Relaxed crystal structures

CuWO4 (P2/c), relaxed in r2SCAN+U+rVV10:
{"group": "P2/c", "cell": {"a": 4.661, "b": 5.518, "c": 5.041, "beta": 94.49}, "sites": [["Cu", "2e", 0, 0.1648, 0.25], ["W", "2f", 0.5, 0.6856, 0.25], ["O", "4g", 0.2488, 0.1094, 0.8748], ["O", "4g", 0.2797, 0.3934, 0.4227]]}

CuSi2O5 (C2/m), relaxed in r2SCAN+U+rVV10:
{"group": "C2/m", "cell": {"a": 5.406, "b": 8.787, "c": 9.718, "beta": 98.55}, "sites": [["Cu", "4e", 0.25, 0.25, 0], ["Si", "8j", 0.0863, 0.1763, 0.3004], ["O", "8j", 0.0355, 0.2018, 0.1326], ["O", "4i", 0.1385, 0, 0.3389], ["O", "8j", 0.3375, 0.27, 0.362]]}

CuSiO3 (P4/m), relaxed in r2SCAN+U+rVV10:
{"group": "P4/m", "cell": {"a": 9.957, "c": 2.837}, "sites": [["Cu", "4j", 0.302, 0.8765, 0], ["Si", "4k", 0.375, 0.1597, 0.5], ["O", "4k", 0.3366, 0.0019, 0.5], ["O", "4k", 0.2558, 0.7554, 0.5], ["O", "4j", 0.4565, 0.189, 0]]}

ZnSiO3 (C2/c), no spin, relaxed in r2SCAN+U+rVV10:
{"group": "C2/c", "cell": {"a": 9.709, "b": 9.112, "c": 5.264, "beta": 110.9}, "sites": [["Zn", "4e", 0, 0.105, 0.25], ["Zn", "4e", 0, 0.7625, 0.25], ["Si", "8f", 0.1971, 0.415, 0.2361], ["O", "8f", 0.1215, 0.2589, 0.1246], ["O", "8f", 0.1232, 0.0854, 0.6457], ["O", "8f", 0.143, 0.4696, 0.4807]]}

CuSiO3 (Pbca), relaxed in r2SCAN+U+rVV10:
{"group": "Pbca", "cell": {"a": 18.19, "b": 8.99, "c": 5.21}, "sites": [["Cu", "8c", 0.3761, 0.6509, 0.9112], ["Cu", "8c", 0.3722, 0.4972, 0.408], ["Si", "8c", 0.2715, 0.3369, 0.1108], ["Si", "8c", 0.4733, 0.3398, 0.7905], ["O", "8c", 0.1822, 0.3283, 0.1028], ["O", "8c", 0.3047, 0.502, 0.1294], ["O", "8c", 0.3041, 0.2425, 0.87], ["O", "8c", 0.5623, 0.357, 0.7886], ["O", "8c", 0.4297, 0.4888, 0.7097], ["O", "8c", 0.4498, 0.2115, 0.5812]]}
